Relaxed surfaces of Co2Cu12Te13 (P1)

Miller indices refer to the conventional cell with roughly a = 8.7 Å, b = 12.3 Å, c = 6.5 Å, alpha = 90.0°, beta = 90.0°, gamma = 81.9°. A slab's termination, or an adsorbate's site, needn't be the most stable one. Unless it was free, the lattice is the bulk crystal's, which may come from another functional.

A (001) slab (4 Co, 24 Cu and 26 Te atoms, net moment 0.1 μB), relaxed in RPBE with the first 13 atoms held:
54
Lattice="8.4289 0 0 1.6613 11.7352 0 0 0 24.998" pbc="T T F"
Te 1.524 2.979 10.815
Te 5.295 1.699 10.897
Te 6.705 4.903 10.923
Te 4.65 10.205 10.869
Te 3.259 6.753 10.983
Te 8.401 8.404 10.999
Te 2.677 0.864 13.999
Te 7.664 2.429 14.047
Te 4.086 4.33 14.137
Te 7.39 10.744 14.065
Te 9.233 5.847 14.191
Te 5.828 7.489 14.197
Te 2.359 9.334 14.178
Te 2.718 0.872 7.085
Te 7.688 2.455 7.128
Te 4.126 4.37 7.234
Te 7.389 10.744 7.153
Te 9.254 5.868 7.291
Te 5.843 7.479 7.298
Te 2.379 9.33 7.274
Cu 6.655 0.812 8.84
Co 0.948 1.524 8.788
Co 3.371 11.064 8.815
Cu 5.906 3.357 8.902
Cu 9.033 9.98 9.029
Cu 4.235 0.013 9.137
Cu 3.467 2.483 9.093
Cu 8.387 4.147 9.052
Cu 1.617 7.528 9.119
Cu 4.089 8.38 9.062
Cu 2.468 4.926 9.218
Cu 4.978 5.871 9.216
Cu 7.528 6.723 9.16
Cu 6.556 9.243 9.245
Co 0.92 1.512 15.71
Co 3.333 11.058 15.74
Cu 6.649 0.789 15.779
Cu 5.876 3.342 15.794
Cu 4.215 0 16.031
Cu 3.438 2.466 16.012
Cu 8.359 4.137 15.956
Cu 1.596 7.515 16.025
Cu 4.067 8.375 15.978
Cu 9.017 9.962 15.954
Cu 2.443 4.914 16.131
Cu 4.954 5.861 16.1
Cu 7.504 6.71 16.065
Cu 6.532 9.235 16.16
Te 1.494 2.975 17.717
Te 5.274 1.702 17.797
Te 6.669 4.87 17.825
Te 4.629 10.213 17.776
Te 3.236 6.732 17.891
Te 8.372 8.38 17.91

A (001) slab (4 Co, 24 Cu and 26 Te atoms, net moment 0.1 μB), relaxed in RPBE with the first 27 atoms held:
54
Lattice="8.4289 0 0 1.6613 11.7352 0 0 0 24.998" pbc="T T F"
Te 8.372 8.38 5.838
Te 6.669 4.87 5.923
Te 3.236 6.732 5.857
Te 5.274 1.702 5.951
Te 1.494 2.975 6.031
Te 4.629 10.213 5.972
Cu 2.443 4.914 7.617
Cu 4.954 5.861 7.648
Cu 6.532 9.235 7.588
Cu 4.215 0 7.717
Cu 3.438 2.466 7.736
Cu 7.504 6.71 7.683
Cu 1.596 7.515 7.723
Cu 8.359 4.137 7.792
Cu 4.067 8.375 7.77
Cu 9.017 9.962 7.794
Cu 6.649 0.789 7.969
Co 0.92 1.512 8.038
Cu 5.876 3.342 7.954
Co 3.333 11.058 8.008
Te 4.086 4.33 9.611
Te 9.233 5.847 9.557
Te 5.828 7.489 9.551
Te 2.359 9.334 9.57
Te 2.677 0.864 9.749
Te 7.664 2.429 9.701
Te 7.39 10.744 9.683
Te 3.21 6.73 14.949
Te 8.304 8.408 14.943
Te 6.702 4.774 15.12
Te 4.645 10.367 15.152
Te 5.339 1.769 15.261
Te 1.531 2.969 15.325
Cu 4.944 5.884 16.699
Cu 6.498 9.276 16.714
Cu 2.453 4.969 16.816
Cu 7.475 6.736 16.806
Cu 1.572 7.542 16.774
Cu 4.044 8.421 16.811
Cu 8.959 9.961 16.924
Cu 4.25 0.049 16.992
Cu 3.481 2.532 17.056
Cu 8.382 4.16 17.052
Cu 6.659 0.846 17.335
Cu 5.907 3.408 17.291
Co 3.401 11.114 17.264
Co 0.962 1.56 17.374
Te 9.222 5.986 18.707
Te 5.758 7.486 18.655
Te 2.327 9.314 18.662
Te 4.117 4.555 18.836
Te 7.409 10.656 18.89
Te 2.74 0.88 19.049
Te 7.7 2.51 19.027

A (001) slab with H added as an adsorbate (4 Co, 24 Cu, 1 H and 26 Te atoms, net moment 0.1 μB), relaxed in RPBE with the first 27 atoms held:
55
Lattice="8.4289 0 0 1.6613 11.7352 0 0 0 24.998" pbc="T T F"
Te 2.718 0.872 5.835
Te 7.688 2.455 5.878
Te 7.389 10.744 5.903
Te 4.126 4.37 5.984
Te 9.254 5.868 6.041
Te 5.843 7.479 6.048
Te 2.379 9.33 6.024
Co 0.948 1.524 7.538
Cu 6.655 0.812 7.59
Co 3.371 11.064 7.565
Cu 5.906 3.357 7.652
Cu 3.467 2.483 7.843
Cu 8.387 4.147 7.802
Cu 4.089 8.38 7.812
Cu 9.033 9.98 7.779
Cu 4.235 0.013 7.887
Cu 7.528 6.723 7.91
Cu 1.617 7.528 7.869
Cu 2.468 4.926 7.968
Cu 4.978 5.871 7.966
Cu 6.556 9.243 7.995
Te 5.295 1.699 9.647
Te 1.524 2.979 9.565
Te 4.65 10.205 9.619
Te 6.705 4.903 9.673
Te 3.259 6.753 9.733
Te 8.401 8.404 9.749
Te 2.382 0.248 15.19
Te 7.529 2.022 15.191
Te 3.958 3.919 15.327
Te 7.313 10.105 15.276
Te 2.318 8.636 15.438
Te 9.088 5.406 15.479
Te 5.728 7.015 15.512
Cu 5.733 2.797 16.947
Cu 6.576 0.267 16.964
Co 0.67 0.959 16.976
Cu 3.234 1.96 17.037
Co 3.072 10.498 17.077
Cu 5.734 11.223 17.062
Cu 8.222 3.599 17.185
Cu 2.315 4.433 17.348
Cu 3.994 7.88 17.347
Cu 9.022 9.549 17.255
Cu 4.835 5.333 17.359
Cu 7.382 6.177 17.41
Cu 1.489 7.037 17.363
Cu 6.512 8.755 17.44
H 9.908 11.207 17.552
Te 4.995 1.185 18.904
Te 1.431 2.481 18.903
Te 4.635 9.798 19.015
Te 6.504 4.274 19.07
Te 3.146 6.157 19.183
Te 8.267 7.89 19.202

A (001) slab with S added as an adsorbate (4 Co, 24 Cu, 1 S and 26 Te atoms, net moment 0.3 μB), relaxed in RPBE with the first 27 atoms held:
55
Lattice="8.4289 0 0 1.6613 11.7352 0 0 0 24.998" pbc="T T F"
Te 2.718 0.872 5.835
Te 7.688 2.455 5.878
Te 7.389 10.744 5.903
Te 4.126 4.37 5.984
Te 9.254 5.868 6.041
Te 5.843 7.479 6.048
Te 2.379 9.33 6.024
Co 0.948 1.524 7.538
Cu 6.655 0.812 7.59
Co 3.371 11.064 7.565
Cu 5.906 3.357 7.652
Cu 3.467 2.483 7.843
Cu 8.387 4.147 7.802
Cu 4.089 8.38 7.812
Cu 9.033 9.98 7.779
Cu 4.235 0.013 7.887
Cu 7.528 6.723 7.91
Cu 1.617 7.528 7.869
Cu 2.468 4.926 7.968
Cu 4.978 5.871 7.966
Cu 6.556 9.243 7.995
Te 5.295 1.699 9.647
Te 1.524 2.979 9.565
Te 4.65 10.205 9.619
Te 6.705 4.903 9.673
Te 3.259 6.753 9.733
Te 8.401 8.404 9.749
Te 8.05 2.454 15.008
Te 4.549 4.334 14.971
Te 1.216 5.969 15.049
Te 2.853 0.784 15.134
Te 6.332 7.648 15.118
Te 7.962 10.803 15.09
Te 2.96 9.313 15.191
Cu 6.274 3.36 16.719
Cu 3.788 2.559 16.833
Cu 8.78 4.229 16.813
Cu 4.656 0.047 16.935
Cu 7.113 0.848 16.916
Co 1.201 1.665 16.852
Cu 2.902 5.056 16.877
Cu 5.43 5.897 16.894
Cu 7.963 6.726 16.971
Cu 2.07 7.572 16.964
Cu 4.622 8.401 17.012
Cu 9.622 10.069 17.031
Co 3.735 10.96 16.98
Cu 7.138 9.262 17.092
S 0.501 0.104 18.211
Te 2.007 3.32 18.626
Te 5.472 1.846 18.741
Te 7.065 4.936 18.722
Te 3.745 6.672 18.791
Te 5.367 10.172 18.797
Te 8.85 8.298 18.871
